Relaxed point defects in AlGaSSe (P63mc)

Each is one defect in a periodic cell, named by the atoms that it adds and removes. Nearby atoms may have rearranged, and its site needn't be the most stable one. Unless it was free, the lattice is the bulk crystal's, which may come from another functional.

Ga in place of one Se atom (Al14Ga15S14Se13, charge -1), loosely relaxed in r2SCAN+rVV10:
56
Lattice="7.3228 6.3417 0 -1.8307 9.5126 0 0 0 15.9359" pbc="T T T"
S 0.003 4.241 1.777
S 3.664 4.216 1.763
S 1.823 7.381 1.758
S 5.444 7.376 1.813
S 0.049 10.545 1.814
S 3.676 10.562 1.77
S 5.485 13.745 1.76
Al -0.007 2.098 2.682
Al 1.838 5.278 2.746
Al 5.488 11.635 2.743
Al 5.474 5.259 2.763
Al 0.002 8.423 2.754
Al 3.622 8.454 2.765
Al 1.865 11.625 2.766
Ga -0.002 2.105 5.178
Ga 1.836 5.282 5.234
Ga 5.484 5.263 5.246
Ga -0.007 8.433 5.237
Ga 3.636 8.459 5.244
Ga 1.845 11.634 5.246
Ga 5.485 11.627 5.232
Se 0.005 4.211 6.422
Se 5.5 7.402 6.419
Se 0.002 10.566 6.417
Se 3.66 4.227 6.474
Se 1.828 7.388 6.466
Se 3.673 10.567 6.465
Se 5.495 13.732 6.469
S 0.021 2.073 9.627
S 1.809 5.268 9.74
S 5.488 5.328 9.739
S -0.019 8.474 9.728
S 3.603 8.479 9.71
S 1.838 11.693 9.709
S 5.477 11.631 9.758
Al -0.013 4.145 10.69
Al 3.674 4.275 10.734
Al 1.793 7.389 10.705
Al 5.492 7.47 10.683
Al 3.621 10.587 10.723
Al 5.486 13.761 10.722
Al 0.042 10.603 10.756
Ga -0.153 3.697 13.131
Ga 5.538 7.87 13.149
Ga 3.682 4.386 13.235
Ga 1.708 7.321 13.184
Ga 3.595 10.6 13.212
Ga -0.076 10.876 13.245
Ga 5.485 13.783 13.208
Se 5.591 5.618 14.348
Se 5.507 11.598 14.342
Se 1.638 5.105 14.357
Se 3.51 8.432 14.389
Se -0.018 8.567 14.352
Se 1.917 11.783 14.447
Ga 0.038 1.792 15.128

Ga in place of one Se atom (Al14Ga15S14Se13, charge -3), loosely relaxed in r2SCAN+rVV10:
56
Lattice="7.3228 6.3417 0 -1.8307 9.5126 0 0 0 15.9359" pbc="T T T"
Al -0.014 2.12 0.926
S 0.002 4.362 1.722
S 5.369 7.352 1.719
S 0.116 10.514 1.696
S 3.659 4.221 1.859
S 1.828 7.411 1.916
S 3.683 10.591 1.871
S 5.477 13.769 1.862
Al 1.799 5.26 2.812
Al 5.483 5.341 2.808
Al -0.027 8.519 2.81
Al 3.698 8.464 2.829
Al 1.784 11.617 2.805
Al 5.526 11.62 2.806
Ga -0.01 2.084 4.932
Ga 1.756 5.246 5.292
Ga 5.455 5.381 5.291
Ga 3.726 8.441 5.313
Ga -0.019 8.567 5.291
Ga 1.763 11.596 5.29
Ga 5.562 11.625 5.287
Se 1.823 7.411 6.436
Se 5.48 13.778 6.449
Se -0.011 4.209 6.541
Se 3.653 4.228 6.463
Se 3.684 10.6 6.457
Se 5.507 7.417 6.566
Se -0.006 10.602 6.571
S 1.836 5.287 9.728
S 5.475 5.284 9.745
S -0.03 8.44 9.739
S 3.623 8.478 9.732
S 1.807 11.634 9.746
S 5.462 11.619 9.757
S -0.023 2.117 9.877
Al 3.658 4.231 10.738
Al 1.815 7.397 10.73
Al 3.632 10.576 10.743
Al 5.474 13.736 10.737
Al 0.006 4.287 10.823
Al 5.422 7.388 10.822
Al 0.021 10.539 10.829
Ga 3.642 4.182 13.222
Ga 1.824 7.395 13.203
Ga 3.675 10.579 13.23
Ga 5.447 13.771 13.217
Ga 0.024 4.186 13.298
Ga 5.507 7.447 13.298
Ga -0.067 10.576 13.305
Se 1.881 5.322 14.434
Se 5.417 5.265 14.421
Se -0.021 8.377 14.427
Se 3.579 8.491 14.442
Se 1.854 11.586 14.443
Se 5.475 11.687 14.412
Ga -0.019 2.115 14.452

Ga in place of one Se atom (Al14Ga15S14Se13, charge +2, atomic moments summing to 0.5 μB), relaxed in r2SCAN+rVV10:
56
Lattice="7.3228 6.3417 0 -1.8307 9.5126 0 0 0 15.9359" pbc="T T T"
S 3.685 4.239 1.742
S 1.853 7.412 1.743
S 3.674 10.571 1.746
S 5.518 13.727 1.745
S 0.008 4.191 1.812
S 5.54 7.438 1.821
S -0.014 10.587 1.759
Al 1.874 5.311 2.743
Al 5.52 5.252 2.742
Al 0.012 8.458 2.74
Al 1.834 11.633 2.731
Al 3.647 8.482 2.769
Al 5.477 11.632 2.766
Al 0.052 2.101 2.876
Ga 1.837 5.286 5.236
Ga 5.503 5.294 5.236
Ga 0.013 8.467 5.231
Ga 1.843 11.623 5.226
Ga 0.025 2.112 5.338
Ga 3.67 8.471 5.255
Ga 5.502 11.63 5.252
Se 3.679 4.227 6.429
Se 1.846 7.4 6.44
Se 5.512 13.754 6.439
Se 0.02 4.252 6.474
Se 5.492 7.392 6.47
Se 0.049 10.561 6.482
Se 3.677 10.584 6.458
S -0.008 2.108 9.578
S 1.833 5.289 9.704
S 5.495 5.261 9.705
S -0.018 8.447 9.733
S 3.629 8.45 9.741
S 5.452 11.614 9.723
S 1.817 11.651 9.748
Al -0.008 4.194 10.546
Al 5.517 7.4 10.556
Al -0.042 10.592 10.59
Al 3.661 4.258 10.708
Al 1.808 7.384 10.696
Al 3.631 10.561 10.706
Al 5.485 13.721 10.69
Ga 0.004 4.201 13.051
Ga 5.575 7.384 13.06
Ga 0.003 10.589 13.114
Ga 3.677 4.294 13.208
Ga 1.75 7.342 13.2
Ga 3.599 10.537 13.197
Ga 5.524 13.754 13.193
Se 1.736 5.192 14.446
Se 5.564 5.353 14.438
Se 3.723 8.362 14.382
Se 5.51 11.53 14.406
Se 1.766 11.675 14.427
Se -0.024 8.521 14.452
Ga 6.456 8.929 15.474

Ga in place of one Se atom (Al14Ga15S14Se13, charge -2, atomic moments summing to 0.6 μB), loosely relaxed in r2SCAN+rVV10:
56
Lattice="7.3228 6.3417 0 -1.8307 9.5126 0 0 0 15.9359" pbc="T T T"
S 3.645 4.188 1.729
S 0.014 4.469 1.722
S 5.277 7.296 1.728
S 1.828 7.394 1.709
S 0.224 10.448 1.719
S 3.738 10.589 1.737
S 5.465 13.8 1.732
Al 0.002 2.11 1.831
Al 5.439 5.246 2.736
Al 1.877 5.324 2.726
Al 0.019 8.402 2.723
Al 3.592 8.485 2.721
Al 1.91 11.613 2.73
Al 5.492 11.707 2.738
Ga 0.005 2.107 4.616
Ga 1.873 5.31 5.204
Ga 5.487 5.25 5.212
Ga 0.003 8.413 5.203
Ga 3.616 8.48 5.197
Ga 1.869 11.647 5.205
Ga 5.472 11.657 5.212
Se 0.02 4.119 6.2
Se 5.583 7.467 6.196
Se -0.078 10.622 6.204
Se 3.675 4.231 6.475
Se 1.839 7.399 6.475
Se 3.669 10.571 6.461
Se 5.502 13.746 6.476
S -0.004 2.105 9.788
S 1.78 5.259 9.817
S 5.466 5.333 9.832
S -0.025 8.491 9.838
S 3.638 8.458 9.812
S 1.787 11.64 9.82
S 5.468 11.619 9.828
Al 3.647 4.246 10.797
Al 1.802 7.386 10.779
Al 3.616 10.575 10.792
Al 5.47 13.752 10.788
Al -0.032 4.18 10.857
Al 5.499 7.455 10.871
Al -0.024 10.601 10.931
Ga 1.778 7.332 13.244
Ga 3.666 4.264 13.276
Ga 3.611 10.565 13.272
Ga 5.458 13.78 13.259
Ga -0.129 3.937 13.351
Ga 5.629 7.703 13.37
Ga -0.163 10.714 13.454
Se 1.755 5.202 14.438
Se 5.486 5.409 14.426
Se -0.009 8.42 14.445
Se 5.447 11.654 14.433
Se 3.553 8.443 14.463
Se 1.875 11.673 14.489
Ga 0.04 2.05 15.087

Ga in place of one S atom (Al14Ga15S13Se14, charge +1, atomic moments summing to 0.9 μB), relaxed in r2SCAN+rVV10:
56
Lattice="7.3228 6.3417 0 -1.8307 9.5126 0 0 0 15.9359" pbc="T T T"
S 0.01 4.233 1.794
S 3.677 4.235 1.823
S 1.844 7.406 1.82
S 5.509 7.407 1.792
S 0.014 10.579 1.792
S 3.672 10.578 1.816
S 5.506 13.748 1.82
Al 0.011 2.121 2.771
Al 1.832 5.285 2.787
Al 5.503 5.302 2.79
Al 0.01 8.474 2.787
Al 3.681 8.459 2.785
Al 1.832 11.629 2.79
Al 5.506 11.63 2.787
Ga 0.005 2.12 5.262
Ga 1.83 5.288 5.275
Ga 5.504 5.3 5.279
Ga 0.009 8.473 5.277
Ga 3.677 8.459 5.276
Ga 1.831 11.631 5.281
Ga 5.502 11.626 5.277
Se 0.013 4.219 6.507
Se 3.675 4.238 6.481
Se 1.846 7.407 6.48
Se 5.52 7.414 6.51
Se 0.001 10.587 6.511
Se 3.675 10.573 6.485
Se 5.51 13.746 6.48
S 5.403 5.226 9.648
S 1.874 5.318 9.626
S -0.008 8.371 9.643
S 3.574 8.474 9.644
S 1.907 11.59 9.644
S 5.473 11.719 9.649
Ga -0.01 2.119 10.006
Al 3.725 10.571 10.65
Al 3.616 4.162 10.655
Al 0.005 4.554 10.688
Al 5.201 7.251 10.674
Al 1.812 7.38 10.659
Al 0.254 10.401 10.661
Al 5.438 13.799 10.66
Ga 3.641 4.209 13.143
Ga 3.676 10.562 13.14
Ga 5.471 13.753 13.148
Ga 0.001 4.27 13.189
Ga 1.82 7.379 13.158
Ga 5.45 7.372 13.174
Ga 0.024 10.541 13.167
Se -0.014 2.107 14.293
Se 1.836 5.275 14.397
Se 5.461 5.268 14.375
Se -0.021 8.441 14.374
Se 3.641 8.459 14.37
Se 1.836 11.612 14.362
Se 5.471 11.639 14.375

Ga in place of one S atom (Al14Ga15S13Se14, charge +3), relaxed in r2SCAN+rVV10:
56
Lattice="7.3228 6.3417 0 -1.8307 9.5126 0 0 0 15.9359" pbc="T T T"
S 0.009 4.26 1.807
S 5.472 7.375 1.822
S 0.038 10.542 1.811
S 3.668 4.221 1.879
S 1.836 7.387 1.886
S 3.667 10.566 1.875
S 5.499 13.724 1.881
Al 0.01 2.113 2.643
Al 1.828 5.268 2.83
Al 5.499 5.279 2.822
Al 3.668 8.449 2.82
Al 0.001 8.452 2.822
Al 1.826 11.618 2.822
Al 5.502 11.606 2.83
Ga 0.014 2.121 5.103
Ga 5.543 5.205 5.326
Ga 1.891 5.287 5.34
Ga -0.013 8.374 5.326
Ga 3.595 8.496 5.326
Ga 5.431 11.59 5.345
Ga 1.857 11.686 5.334
Se 0.012 4.134 6.54
Se 5.563 7.426 6.474
Se -0.051 10.587 6.5
Se 3.695 4.247 6.591
Se 1.836 7.384 6.58
Se 3.628 10.558 6.591
Se 5.515 13.693 6.588
Ga -0.026 2.03 8.233
S 1.775 5.253 9.641
S -0.022 8.482 9.646
S 5.473 5.303 9.659
S 3.684 8.435 9.651
S 1.806 11.628 9.657
S 5.514 11.625 9.656
Al 3.629 4.226 10.648
Al 1.817 7.394 10.606
Al 3.674 10.564 10.63
Al 5.475 13.768 10.643
Al 5.409 7.349 10.721
Al 0.09 10.521 10.723
Al -0.02 4.447 10.811
Ga 3.649 4.245 13.126
Ga 1.82 7.39 13.096
Ga 3.655 10.575 13.11
Ga 5.486 13.733 13.124
Ga 5.534 7.428 13.233
Ga -0.05 10.602 13.237
Ga -0.011 4.203 13.302
Se 5.487 5.282 14.335
Se -0.006 8.447 14.323
Se 3.634 8.462 14.312
Se 1.827 11.64 14.33
Se 1.836 5.311 14.367
Se 5.442 11.638 14.369
Se -0.012 2.114 14.479

Ga in place of one S atom (Al14Ga15S13Se14, charge -1), relaxed in r2SCAN+rVV10:
56
Lattice="7.3228 6.3417 0 -1.8307 9.5126 0 0 0 15.9359" pbc="T T T"
S 0.007 4.224 1.769
S 3.672 4.231 1.789
S 1.839 7.401 1.79
S 5.508 7.403 1.768
S 0.007 10.576 1.768
S 3.672 10.573 1.784
S 5.501 13.741 1.784
Al 3.676 8.455 2.75
Al 0.006 2.115 2.751
Al 1.829 5.28 2.753
Al 5.5 5.294 2.754
Al 0.003 8.465 2.751
Al 1.832 11.625 2.752
Al 5.503 11.625 2.753
Ga 0.004 2.115 5.243
Ga 1.831 5.281 5.241
Ga 5.496 5.292 5.242
Ga 0.006 8.462 5.239
Ga 3.672 8.452 5.238
Ga 1.831 11.623 5.24
Ga 5.501 11.625 5.242
Se 3.672 4.227 6.45
Se 1.844 7.399 6.447
Se 3.675 10.568 6.448
Se 5.505 13.744 6.449
Se 0.012 4.224 6.475
Se 5.508 7.403 6.473
Se 0.007 10.573 6.471
S 5.378 5.211 9.72
S 1.932 5.366 9.702
S 0.011 8.326 9.712
S 3.523 8.504 9.686
S 1.943 11.583 9.689
S 5.457 11.768 9.718
Ga -0.011 2.125 10.069
Al 0.024 4.45 10.62
Al 5.284 7.33 10.614
Al 0.16 10.452 10.605
Al 3.611 4.141 10.711
Al 3.738 10.571 10.694
Al 5.437 13.827 10.718
Al 1.829 7.393 10.757
Ga 0.015 4.346 13.12
Ga 5.375 7.356 13.112
Ga 0.087 10.5 13.108
Ga 3.644 4.19 13.208
Ga 1.834 7.389 13.249
Ga 3.675 10.564 13.196
Ga 5.473 13.768 13.208
Se -0.013 2.11 14.184
Se 5.454 5.287 14.433
Se 1.832 11.599 14.44
Se 5.484 11.642 14.426
Se 1.84 5.269 14.468
Se -0.022 8.446 14.456
Se 3.649 8.477 14.465

Ga in place of one S atom (Al14Ga15S13Se14, charge -3), loosely relaxed in r2SCAN+rVV10:
56
Lattice="7.3228 6.3417 0 -1.8307 9.5126 0 0 0 15.9359" pbc="T T T"
S 3.649 4.23 1.718
S 3.671 10.542 1.744
S 5.537 13.755 1.728
S -0.02 4.228 1.806
S 1.873 7.404 1.795
S 5.523 7.376 1.8
S 0.021 10.607 1.805
Al 5.499 5.205 2.745
Al 1.834 5.273 2.728
Al 0.026 8.47 2.737
Al 5.442 11.66 2.747
Al -0.001 2.109 2.78
Al 3.696 8.45 2.773
Al 1.892 11.653 2.754
Ga 1.836 5.283 5.211
Ga 5.488 5.289 5.213
Ga 0.021 8.483 5.214
Ga 1.872 11.618 5.226
Ga 5.486 11.653 5.219
Ga 0.005 2.12 5.272
Ga 3.71 8.445 5.256
Se 3.678 4.238 6.443
Se 1.849 7.402 6.43
Se 5.514 13.759 6.437
Se 0.018 4.257 6.46
Se 5.548 7.4 6.541
Se 0.02 10.587 6.485
Se 3.691 10.578 6.465
Ga -0.042 2.071 9.185
S 5.411 5.229 9.786
S 1.886 5.337 9.79
S -0.003 8.347 9.778
S 3.543 8.477 9.787
S 1.875 11.584 9.773
S 5.449 11.702 9.792
Al 0.008 4.094 10.525
Al 5.539 7.458 10.579
Al -0.121 10.593 10.553
Al 3.626 4.171 10.726
Al 3.681 10.566 10.724
Al 5.448 13.778 10.732
Al 1.811 7.391 10.79
Ga -0.007 4.238 13.053
Ga 5.426 7.372 13.098
Ga 0.008 10.532 13.084
Ga 3.639 4.21 13.215
Ga 3.647 10.565 13.213
Ga 5.477 13.757 13.222
Ga 1.814 7.402 13.265
Se -0.032 2.103 14.306
Se 1.79 5.253 14.438
Se 5.454 5.282 14.448
Se 1.795 11.607 14.434
Se 5.492 11.616 14.41
Se -0.035 8.468 14.476
Se 3.651 8.464 14.467

Ga in place of one S atom (Al14Ga15S13Se14, charge +2, atomic moments summing to 0.5 μB), relaxed in r2SCAN+rVV10:
56
Lattice="7.3228 6.3417 0 -1.8307 9.5126 0 0 0 15.9359" pbc="T T T"
S -0.006 4.4 1.787
S 3.659 4.357 1.814
S 5.453 7.517 1.782
S 1.82 7.55 1.817
S 0.023 10.687 1.769
S 3.639 10.71 1.809
S 5.49 13.889 1.814
Al -0.006 2.246 2.617
Al 1.833 5.433 2.759
Al 5.482 5.418 2.776
Al -0.012 8.6 2.788
Al 3.649 8.601 2.773
Al 1.808 11.763 2.787
Al 5.465 11.771 2.757
Ga 0.002 2.25 5.073
Ga 1.901 5.484 5.25
Ga 5.387 11.795 5.25
Ga 5.515 5.371 5.283
Ga -0.027 8.55 5.298
Ga 3.591 8.663 5.275
Ga 1.822 11.825 5.302
Se -0.006 4.365 6.352
Se 5.526 7.591 6.435
Se 3.667 4.408 6.541
Se 1.833 7.551 6.536
Se -0.071 10.749 6.488
Se 3.627 10.728 6.542
Se 5.49 13.859 6.545
Ga -0.128 2.418 8.216
S 1.806 5.095 9.733
S 5.532 5.157 9.743
S 0.014 8.326 9.73
S 5.52 11.456 9.743
S 3.771 8.256 9.771
S 1.773 11.46 9.773
Al 3.68 4.079 10.706
Al 1.853 7.246 10.689
Al 3.664 10.399 10.702
Al 5.525 13.6 10.712
Al -0.002 4.056 10.754
Al 5.581 7.213 10.845
Al -0.029 10.385 10.835
Ga 3.693 4.084 13.184
Ga 1.844 7.244 13.173
Ga 3.663 10.409 13.182
Ga 5.514 13.579 13.196
Ga 0.017 4 13.275
Ga 5.543 7.251 13.343
Ga -0.008 10.424 13.338
Se 1.842 5.129 14.384
Se 5.511 5.099 14.441
Se 0.016 8.271 14.429
Se 3.647 8.307 14.417
Se 1.86 11.494 14.421
Se 5.494 11.454 14.389
Se 0.014 1.963 14.562

Al in place of one Se atom (Al15Ga14S14Se13, charge +1), relaxed in r2SCAN+rVV10:
56
Lattice="7.3228 6.3417 0 -1.8307 9.5126 0 0 0 15.9359" pbc="T T T"
S 0.075 4.188 1.85
S 3.734 4.201 1.767
S 1.909 7.384 1.772
S 0.049 10.545 1.788
S 3.741 10.533 1.788
S 5.563 13.696 1.773
S 5.559 7.365 1.869
Al 0.088 2.072 2.85
Al 5.561 5.2 2.791
Al 1.935 5.284 2.78
Al 0.061 8.419 2.764
Al 3.696 8.435 2.819
Al 1.88 11.604 2.759
Al 5.55 11.612 2.806
Ga 0.069 2.091 5.315
Ga 5.554 5.242 5.274
Ga 1.903 5.265 5.264
Ga 0.061 8.427 5.255
Ga 3.707 8.437 5.296
Ga 1.905 11.601 5.256
Ga 5.544 11.609 5.285
Se 0.072 4.224 6.478
Se 3.726 4.195 6.48
Se 1.886 7.369 6.489
Se 5.55 7.362 6.474
Se 0.09 10.536 6.474
Se 3.726 10.551 6.497
Se 5.568 13.723 6.489
S -0.03 2.119 9.51
S 1.784 5.291 9.703
S 5.467 5.304 9.695
S -0.046 8.48 9.668
S 5.45 11.634 9.742
S 1.79 11.694 9.689
S 3.611 8.454 9.751
Al -0.032 4.158 10.597
Al 5.529 7.438 10.605
Al -0.064 10.623 10.576
Al 3.638 4.287 10.689
Al 1.753 7.401 10.657
Al 3.586 10.593 10.659
Al 5.466 13.766 10.658
Ga 0.004 3.836 13.086
Ga 1.634 7.333 13.143
Ga 5.878 7.561 13.085
Ga 3.492 10.58 13.13
Ga -0.227 10.739 13.094
Ga 3.667 4.359 13.184
Ga 5.481 13.823 13.152
Se 3.693 8.354 14.218
Se 5.485 11.538 14.253
Se 1.661 5.171 14.375
Se 5.553 5.447 14.395
Se -0.059 8.584 14.395
Se 1.698 11.718 14.371
Al 5.839 9.226 15.591

Al in place of one Se atom (Al15Ga14S14Se13, charge +3), relaxed in r2SCAN+rVV10:
56
Lattice="7.3228 6.3417 0 -1.8307 9.5126 0 0 0 15.9359" pbc="T T T"
S -0.1 4.12 1.611
S 3.67 4.243 1.644
S 5.547 7.561 1.623
S 1.845 7.426 1.654
S -0.037 10.596 1.656
S 3.657 10.567 1.677
S 5.516 13.719 1.656
Al 1.834 5.306 2.589
Al 5.518 5.281 2.581
Al 1.795 11.634 2.646
Al 0.001 8.475 2.661
Al 3.626 8.491 2.714
Al 5.45 11.632 2.705
Al 0.058 2.1 2.811
Ga 1.764 5.273 5.105
Ga 5.496 5.358 5.093
Ga -0.002 8.49 5.145
Ga 1.832 11.613 5.135
Ga 3.668 8.469 5.2
Ga 5.491 11.62 5.19
Ga 0.01 2.128 5.286
Se 3.664 4.262 6.243
Se 1.819 7.382 6.325
Se 5.473 13.772 6.312
Se 0.005 4.263 6.422
Se 5.484 7.391 6.41
Se 0.042 10.573 6.413
Se 3.653 10.588 6.388
S 0.024 2.087 9.671
S 1.843 5.244 9.816
S 5.537 5.278 9.844
S 0.034 8.416 9.823
S 1.864 11.643 9.787
S 5.513 11.585 9.842
S 3.689 8.403 9.866
Al 0.008 10.579 10.628
Al 0.029 4.139 10.718
Al 3.658 10.542 10.749
Al 3.696 4.236 10.789
Al 1.854 7.342 10.778
Al 5.589 7.404 10.754
Al 5.524 13.699 10.769
Ga -0.021 3.954 13.246
Ga 0.219 10.496 13.155
Ga 3.581 10.551 13.231
Ga 3.711 4.301 13.286
Ga 1.715 7.233 13.286
Ga 5.775 7.568 13.28
Ga 5.526 13.84 13.276
Se 1.733 5.122 14.533
Se 5.582 5.408 14.52
Se 3.722 8.397 14.463
Se 0.017 8.504 14.549
Se 5.485 11.505 14.48
Se 1.813 11.68 14.529
Al 5.966 9.196 15.61

Al in place of one Se atom (Al15Ga14S14Se13, charge -1), relaxed in r2SCAN+rVV10:
56
Lattice="7.3228 6.3417 0 -1.8307 9.5126 0 0 0 15.9359" pbc="T T T"
S 1.817 7.388 1.749
S 3.658 4.217 1.76
S 0.002 4.287 1.764
S 5.399 7.37 1.808
S 0.083 10.538 1.796
S 3.686 10.573 1.768
S 5.477 13.763 1.762
Al -0.01 2.102 2.556
Al 1.841 5.292 2.745
Al 5.488 11.654 2.747
Al 5.459 5.26 2.768
Al 0.006 8.426 2.755
Al 3.597 8.469 2.77
Al 1.88 11.628 2.77
Ga -0.002 2.112 5.078
Ga 1.838 5.291 5.231
Ga 5.479 5.265 5.247
Ga -0.009 8.437 5.236
Ga 3.621 8.473 5.244
Ga 1.845 11.647 5.247
Ga 5.479 11.641 5.232
Se 0.003 4.196 6.384
Se 5.513 7.424 6.377
Se -0.018 10.585 6.384
Se 3.656 4.237 6.484
Se 1.822 7.394 6.472
Se 3.668 10.577 6.47
Se 5.493 13.742 6.476
S 0.029 2.07 9.649
S 5.494 5.321 9.741
S -0.014 8.47 9.746
S 3.604 8.473 9.712
S 1.835 11.685 9.73
S 1.809 5.254 9.76
S 5.482 11.62 9.771
Al -0.013 4.137 10.718
Al 3.683 4.271 10.743
Al 1.798 7.379 10.712
Al 5.493 7.463 10.674
Al 3.624 10.579 10.728
Al 5.489 13.753 10.729
Al 0.043 10.595 10.783
Ga 5.526 7.868 13.133
Ga -0.173 3.698 13.165
Ga 3.691 4.377 13.246
Ga 1.724 7.298 13.189
Ga 3.595 10.594 13.217
Ga 5.499 13.784 13.213
Ga -0.078 10.85 13.278
Se 1.647 5.09 14.371
Se 5.624 5.642 14.368
Se 3.517 8.423 14.397
Se 0.007 8.538 14.366
Se 5.5 11.602 14.356
Se 1.924 11.777 14.461
Al 0.012 1.738 15.135

Al in place of one Se atom (Al15Ga14S14Se13, charge -3), loosely relaxed in r2SCAN+rVV10:
56
Lattice="7.3228 6.3417 0 -1.8307 9.5126 0 0 0 15.9359" pbc="T T T"
Al 0.009 2.106 1.718
S 3.638 4.173 1.725
S 0.018 4.508 1.736
S 1.824 7.398 1.701
S 0.266 10.436 1.745
S 3.762 10.606 1.733
S 5.454 13.827 1.733
S 5.242 7.295 1.755
Al 5.415 5.247 2.728
Al 1.886 5.337 2.716
Al 0.026 8.397 2.718
Al 3.569 8.502 2.713
Al 1.935 11.607 2.733
Al 5.503 11.736 2.73
Ga 0.007 2.112 4.544
Ga 5.48 5.248 5.201
Ga 1.883 5.327 5.192
Ga 0.006 8.408 5.195
Ga 3.598 8.497 5.186
Ga 1.881 11.657 5.204
Ga 5.464 11.672 5.2
Se 0.022 4.12 6.16
Se 5.582 7.481 6.153
Se -0.084 10.631 6.172
Se 3.671 4.24 6.481
Se 1.838 7.406 6.481
Se 3.674 10.578 6.468
Se 5.5 13.757 6.474
S 1.786 5.269 9.816
S 5.452 5.314 9.822
S -0.036 8.478 9.806
S 3.642 8.461 9.794
S 1.781 11.619 9.807
S 5.477 11.615 9.843
S -0.036 2.118 9.876
Al 3.633 4.226 10.797
Al 1.807 7.404 10.777
Al 3.617 10.57 10.797
Al 5.464 13.752 10.787
Al 5.454 7.418 10.943
Al -0.033 10.575 10.938
Al -0.014 4.219 10.957
Ga 1.816 7.396 13.241
Ga 3.64 4.183 13.274
Ga 3.648 10.579 13.277
Ga 5.447 13.777 13.255
Ga 5.613 7.531 13.447
Ga -0.199 10.656 13.445
Ga 0.01 4.025 13.463
Se 5.424 5.267 14.446
Se 5.456 11.69 14.427
Se 1.871 5.323 14.457
Se -0.023 8.377 14.453
Se 3.564 8.494 14.476
Se 1.837 11.598 14.482
Al -0.024 2.096 14.975

Al in place of one Se atom (Al15Ga14S14Se13, charge +2, atomic moments summing to 0.5 μB), loosely relaxed in r2SCAN+rVV10:
56
Lattice="7.3228 6.3417 0 -1.8307 9.5126 0 0 0 15.9359" pbc="T T T"
S 0.017 4.157 1.722
S 3.729 4.205 1.691
S 1.904 7.388 1.702
S 5.567 7.441 1.732
S 3.761 10.51 1.711
S 0.031 10.551 1.713
S 5.565 13.688 1.705
Al 5.566 5.225 2.678
Al 1.908 5.276 2.676
Al 0.058 8.428 2.703
Al 1.869 11.599 2.674
Al 0.091 2.079 2.804
Al 3.688 8.427 2.773
Al 5.542 11.611 2.762
Ga 1.863 5.254 5.175
Ga 5.554 5.284 5.177
Ga 0.058 8.431 5.192
Ga 1.908 11.587 5.176
Ga 5.545 11.6 5.242
Ga 0.063 2.089 5.275
Ga 3.711 8.431 5.251
Se 3.724 4.206 6.35
Se 0.069 4.217 6.438
Se 1.879 7.355 6.41
Se 5.549 7.362 6.437
Se 0.096 10.539 6.416
Se 3.717 10.551 6.439
Se 5.547 13.734 6.403
S -0.022 2.123 9.587
S 1.793 5.284 9.769
S 5.481 5.304 9.768
S 3.633 8.44 9.817
S -0.029 8.468 9.764
S 5.465 11.622 9.8
S 1.797 11.686 9.752
Al -0.061 10.623 10.617
Al -0.019 4.16 10.68
Al 3.648 4.282 10.75
Al 1.786 7.387 10.727
Al 5.547 7.433 10.687
Al 3.6 10.583 10.7
Al 5.47 13.745 10.72
Ga -0.028 3.854 13.187
Ga 3.669 4.354 13.248
Ga 1.625 7.277 13.225
Ga 5.854 7.595 13.188
Ga 3.511 10.588 13.173
Ga -0.083 10.664 13.159
Ga 5.478 13.862 13.224
Se 3.695 8.383 14.318
Se 5.473 11.539 14.356
Se 1.669 5.147 14.468
Se 5.549 5.454 14.468
Se -0.042 8.561 14.487
Se 1.74 11.713 14.452
Al 5.687 9.318 15.658

Al in place of one Se atom (Al15Ga14S14Se13, charge -2, atomic moments summing to 0.5 μB), loosely relaxed in r2SCAN+rVV10:
56
Lattice="7.3228 6.3417 0 -1.8307 9.5126 0 0 0 15.9359" pbc="T T T"
S 3.645 4.188 1.73
S 0.014 4.485 1.747
S 1.825 7.397 1.711
S 0.241 10.449 1.747
S 3.746 10.601 1.739
S 5.461 13.812 1.737
S 5.262 7.302 1.76
Al 0.003 2.112 1.867
Al 5.431 5.247 2.745
Al 1.884 5.333 2.732
Al 0.022 8.4 2.732
Al 3.576 8.499 2.729
Al 1.923 11.618 2.742
Al 5.493 11.723 2.748
Ga 0.006 2.112 4.624
Ga 1.878 5.321 5.209
Ga 5.483 5.251 5.22
Ga 0.005 8.413 5.211
Ga 3.605 8.491 5.202
Ga 1.873 11.657 5.215
Ga 5.468 11.668 5.221
Se 0.022 4.126 6.198
Se 5.577 7.475 6.191
Se -0.078 10.627 6.204
Se 3.67 4.239 6.487
Se 1.838 7.405 6.488
Se 3.67 10.576 6.471
Se 5.501 13.757 6.486
S -0.003 2.094 9.789
S 1.786 5.254 9.805
S 5.468 5.323 9.822
S 3.633 8.446 9.799
S -0.023 8.481 9.822
S 1.796 11.634 9.813
S 5.467 11.616 9.823
Al -0.029 4.178 10.838
Al 3.648 4.24 10.791
Al 1.799 7.377 10.772
Al 3.619 10.561 10.786
Al 5.473 13.749 10.78
Al 5.491 7.444 10.855
Al -0.012 10.587 10.917
Ga 1.774 7.327 13.239
Ga -0.121 3.945 13.325
Ga 3.667 4.253 13.273
Ga 5.611 7.686 13.346
Ga 3.613 10.562 13.267
Ga 5.455 13.772 13.252
Ga -0.152 10.709 13.431
Se 1.758 5.196 14.433
Se 5.486 5.402 14.423
Se -0.013 8.415 14.437
Se 5.453 11.646 14.427
Se 3.55 8.44 14.457
Se 1.877 11.666 14.491
Al 0.026 2.049 15.068
